Orthorhombic AgAuCuSbS4 from first principles

This crystal was modelled from Ag2CuVTe4 (Cmm2; itself a constructed crystal) by replacing 50% of the Ag by Au in an ordered pattern, then replacing V by Sb, then replacing Te by S.

The geometry is from PBEsol (our DFT code, 420 eV cutoff) under symmetry constraints. Values from the hybrid HSE06 (our DFT code) and the machine-learned potential PET-MAD-S 1.6 follow a separate relaxation.

Computing times, on virtual CPUs of a shared AMD EPYC server
Method | k-points | One run
PBEsol (our DFT code) | 6×6×6 | 1.7 min on 1 CPU
MGGAC (VASP) | 6×6×6 | not given
r2SCAN (our DFT code) | 6×6×6 | 88 s on 1 CPU
HSE06 (our DFT code) | 6×6×6 | 75 s on 8 CPUs
HSE06 (VASP) | 4×4×4 | not given
PET-MAD-S 1.6 | n/a | under 1 s on 1 CPU
One run is the wall time to compute the 8-atom cell from scratch, at fixed geometry with those k-points, plus any analysis of its bands, orbitals and charges, which differs between methods.

A machine-learned potential finds that this structure, once disturbed, distorts and gains at least 149 meV per atom. Spin-orbit coupling is left out of the properties listed below, though the crystal holds Sb. The formation energy's elemental references include the S8 molecule.

The crystal is orthorhombic (P222). Its primitive cell in fractional coordinates:
a, b, c = 6.358, 6.081, 5.496 Å; α, β, γ = 90°, 90°, 90°
Sb 0 0 0.9974
Cu 0 0 0.4974
Au 0 0.5 0.9974
Ag 0.5 0 0.9974
S 0.2207 0.2213 0.2484
S 0.7793 0.7787 0.2484
S 0.7793 0.2213 0.7465
S 0.2207 0.7787 0.7465

Property | PBEsol | HSE06 | PET-MAD-S 1.6
Band gap (eV) | 0.28 | 1.92 | n/a
Formation energy (eV/atom) | 0.153 | 0.022 | 0.088
Volume per atom (Å³) | 26.56 | 30.04 | 28.42
Harmonic-mean electron mass (m_e) | n/a | 0.301 | n/a
Harmonic-mean hole mass (m_e) | n/a | 0.83 | n/a
Highest TO phonon at Γ (cm⁻¹) | 355 | 394 | 368

r2SCAN in our DFT code disagrees on the harmonic-mean electron mass, giving 0.908 m_e. Local-orbital PBEsol in the program SIESTA disagrees on the volume per atom, giving 20.33 Å³.

At 0 K, PBEsol finds it unstable, with imaginary vibration at the zone centre (down to 53i cm⁻¹). In PBEsol it is unstable against its elements.